Relaxed structures: In(101) on Ta-ended Ta2AlC(0001) (211 MAX structure)

The metal film is strained to fit the substrate, and the learned potential PET-MAD placed it. DFT then relaxed the substrate's upper half and the film's two nearest planes, with the rest of the film rigid.

The strained film alone (40 In atoms), relaxed in r2SCAN+rVV10:
40
Lattice="-6.1373 0 0 0 -15.9453 0 0 0 33.2485" pbc="T T F"
In -2.638 -14.57 19.816
In -5.696 -13.969 19.827
In -2.659 -11.409 19.832
In -5.739 -10.768 19.819
In -5.706 -7.599 19.844
In -2.571 -4.981 19.806
In -5.641 -4.375 19.807
In -2.635 -8.178 19.852
In -2.833 -1.784 19.889
In -5.9 -1.22 19.85
In -4.444 -15.443 22.374
In -1.361 -13.088 22.393
In -4.423 -12.234 22.4
In -1.349 -9.902 22.389
In -4.413 -9.05 22.396
In -1.355 -6.701 22.397
In -4.42 -5.862 22.378
In -1.379 -3.508 22.375
In -4.481 -2.686 22.416
In -1.393 -0.309 22.404
In -0.088 -15.068 24.935
In -3.156 -13.473 24.935
In -0.088 -11.879 24.935
In -3.156 -10.284 24.935
In -0.087 -8.689 24.935
In -3.156 -7.095 24.935
In -0.087 -5.5 24.935
In -3.156 -3.906 24.935
In -0.088 -2.311 24.935
In -3.156 -0.717 24.935
In -1.935 -15.068 27.634
In -5.003 -13.473 27.634
In -1.935 -11.879 27.634
In -5.003 -10.284 27.634
In -1.935 -8.689 27.634
In -5.003 -7.095 27.634
In -1.935 -5.5 27.634
In -5.003 -3.906 27.634
In -1.935 -2.311 27.634
In -5.003 -0.717 27.634

The substrate's slab alone (24 Al, 24 C and 48 Ta atoms), relaxed in r2SCAN+rVV10:
96
Lattice="-6.1373 0 0 0 -15.9453 0 0 0 33.2485" pbc="T T F"
Al -3.071 -14.172 5.5
Al -0.003 -14.172 5.5
Al -4.606 -11.515 5.5
Al -1.537 -11.515 5.5
Al -3.071 -8.857 5.5
Al -0.003 -8.857 5.5
Al -4.606 -6.2 5.5
Al -1.537 -6.2 5.5
Al -3.071 -3.542 5.5
Al -0.003 -3.542 5.5
Al -4.606 -0.884 5.5
Al -1.537 -0.884 5.5
Ta -4.609 -15.056 7.719
Ta -1.54 -15.056 7.719
Ta -3.074 -12.399 7.719
Ta -0.006 -12.399 7.719
Ta -4.609 -9.741 7.719
Ta -1.54 -9.741 7.719
Ta -3.074 -7.084 7.719
Ta -0.006 -7.084 7.719
Ta -4.609 -4.426 7.719
Ta -1.54 -4.426 7.719
Ta -3.074 -1.768 7.719
Ta -0.006 -1.768 7.719
C -3.071 -15.944 8.976
C -0.003 -15.944 8.976
C -4.606 -13.286 8.976
C -1.537 -13.286 8.976
C -3.071 -10.629 8.976
C -0.003 -10.629 8.976
C -4.606 -7.971 8.976
C -1.537 -7.971 8.976
C -3.072 -5.314 8.976
C -0.003 -5.314 8.976
C -4.606 -2.656 8.976
C -1.537 -2.656 8.976
Ta -3.069 -14.174 10.237
Ta 0 -14.174 10.237
Ta -4.603 -11.516 10.237
Ta -1.534 -11.516 10.237
Ta -3.069 -8.858 10.237
Ta 0 -8.858 10.237
Ta -4.603 -6.201 10.237
Ta -1.534 -6.201 10.237
Ta -3.069 -3.543 10.237
Ta 0 -3.543 10.237
Ta -4.603 -0.886 10.237
Ta -1.534 -0.886 10.237
Al -4.603 -15.059 12.456
Al -1.534 -15.059 12.456
Al -3.069 -12.402 12.456
Al 0 -12.402 12.456
Al -4.603 -9.744 12.456
Al -1.534 -9.744 12.456
Al -3.069 -7.087 12.456
Al 0 -7.087 12.456
Al -4.603 -4.429 12.456
Al -1.534 -4.429 12.456
Al -3.069 -1.772 12.456
Al 0 -1.772 12.456
Ta -6.136 -14.174 14.699
Ta -3.067 -14.174 14.699
Ta -4.601 -11.517 14.699
Ta -1.532 -11.517 14.699
Ta -6.136 -8.859 14.699
Ta -3.067 -8.859 14.699
Ta -4.601 -6.201 14.699
Ta -1.532 -6.201 14.699
Ta -6.135 -3.544 14.699
Ta -3.067 -3.544 14.699
Ta -4.601 -0.886 14.699
Ta -1.532 -0.886 14.699
C -4.601 -13.288 15.964
C -1.532 -13.288 15.964
C -6.135 -10.631 15.964
C -3.067 -10.631 15.964
C -4.601 -7.973 15.964
C -1.532 -7.973 15.964
C -6.135 -5.316 15.964
C -3.067 -5.316 15.964
C -4.601 -2.658 15.964
C -1.532 -2.658 15.964
C -6.135 -0.001 15.964
C -3.067 -0.001 15.964
Ta -4.6 -15.06 17.164
Ta -1.532 -15.06 17.164
Ta -6.135 -12.403 17.164
Ta -3.066 -12.403 17.164
Ta -4.6 -9.745 17.164
Ta -1.532 -9.745 17.164
Ta -6.135 -7.088 17.164
Ta -3.066 -7.088 17.164
Ta -4.6 -4.43 17.164
Ta -1.532 -4.43 17.164
Ta -6.135 -1.773 17.164
Ta -3.066 -1.773 17.164

The strained film alone (40 In atoms), relaxed in r2SCAN+rVV10:
40
Lattice="-6.1373 0 0 0 -15.9453 0 0 0 33.2485" pbc="T T F"
In -2.995 -15.158 19.766
In -6.064 -13.564 19.766
In -2.995 -11.969 19.766
In -6.064 -10.375 19.766
In -2.995 -8.78 19.766
In -6.064 -7.186 19.766
In -2.995 -5.591 19.766
In -6.064 -3.997 19.766
In -2.995 -2.402 19.766
In -6.064 -0.808 19.766
In -4.879 -15.155 22.366
In -1.81 -13.56 22.366
In -4.879 -11.965 22.366
In -1.81 -10.371 22.366
In -4.879 -8.776 22.366
In -1.81 -7.182 22.366
In -4.879 -5.587 22.366
In -1.81 -3.993 22.366
In -4.879 -2.398 22.366
In -1.81 -0.804 22.366
In -0.542 -15.155 24.859
In -3.611 -13.561 24.859
In -0.542 -11.966 24.859
In -3.611 -10.372 24.859
In -0.542 -8.777 24.859
In -3.611 -7.183 24.859
In -0.542 -5.588 24.859
In -3.611 -3.994 24.859
In -0.542 -2.399 24.859
In -3.611 -0.805 24.859
In -2.389 -15.155 27.558
In -5.458 -13.561 27.558
In -2.389 -11.966 27.558
In -5.458 -10.372 27.558
In -2.389 -8.777 27.558
In -5.458 -7.183 27.558
In -2.389 -5.588 27.558
In -5.458 -3.994 27.558
In -2.389 -2.399 27.558
In -5.458 -0.805 27.558
